Relaxed crystal structures

NOF (Pnma), relaxed in r2SCAN+rVV10:
{"group": "Pnma", "cell": {"a": 7.847, "b": 4.565, "c": 4.326}, "sites": [["N", "4c", 0.0695, 0.25, 0.2017], ["O", "4c", 0.2097, 0.25, 0.2169], ["F", "4c", 0.0114, 0.25, 0.7923]]}

(NF3)(CF4) (Cm), relaxed in r2SCAN+rVV10:
{"group": "Cm", "cell": {"a": 5.881, "b": 5.824, "c": 6.802, "beta": 91.36}, "sites": [["C", "2a", 0, 0, 0], ["N", "2a", 0.4702, 0, 0.4658], ["F", "2a", 0.1802, 0, 0.8867], ["F", "2a", 0.6843, 0, 0.385], ["F", "2a", 0.8123, 0, 0.8885], ["F", "4b", 0.0041, 0.1858, 0.1127], ["F", "4b", 0.487, 0.1842, 0.5939]]}

(NF3)(CF4) (Cm), relaxed in r2SCAN:
{"group": "Cm", "cell": {"a": 6.183, "b": 6.048, "c": 7.093, "beta": 90.71}, "sites": [["C", "2a", 0, 0, 0], ["N", "2a", 0.4758, 0, 0.4665], ["F", "2a", 0.1726, 0, 0.8911], ["F", "2a", 0.6798, 0, 0.3877], ["F", "2a", 0.8228, 0, 0.8931], ["F", "4b", 0.0025, 0.1789, 0.1082], ["F", "4b", 0.4908, 0.1774, 0.5892]]}

(NF4)(BF4) (P-43m), relaxed in r2SCAN+rVV10:
{"group": "P-43m", "cell": {"a": 4.883}, "sites": [["B", "1a", 0, 0, 0], ["F", "4e", 0.1657, 0.1657, 0.1657], ["N", "1b", 0.5, 0.5, 0.5], ["F", "4e", 0.6554, 0.6554, 0.6554]]}

(NF3)(CF4) (P21/m), relaxed in r2SCAN+rVV10:
{"group": "P2_1/m", "cell": {"a": 7.03, "b": 7.54, "c": 4.417, "beta": 84.1}, "sites": [["N", "2e", 0.0502, 0.25, 0.0311], ["F", "2e", 0.0328, 0.25, 0.7207], ["F", "4f", 0.1718, 0.1078, 0.0576], ["C", "2e", 0.6066, 0.25, 0.5702], ["F", "2e", 0.6057, 0.25, 0.8712], ["F", "4f", 0.6961, 0.1064, 0.4569], ["F", "2e", 0.4285, 0.25, 0.4985]]}

(NF3)(CF4) (Pc), relaxed in r2SCAN+rVV10:
{"group": "Pc", "cell": {"a": 7.938, "b": 4.12, "c": 7.999, "beta": 118.29}, "sites": [["C", "2a", 0, 0.0717, 0.25], ["F", "2a", 0.0182, 0.2577, 0.3928], ["F", "2a", -0.0206, 0.2583, 0.1065], ["F", "2a", 0.1544, 0.8886, 0.3054], ["F", "2a", 0.8472, 0.8836, 0.1948], ["N", "2a", 0.5308, 0.5416, 0.2461], ["F", "2a", 0.5596, 0.7369, 0.3989], ["F", "2a", 0.464, 0.7654, 0.0994], ["F", "2a", 0.3641, 0.3815, 0.2102]]}
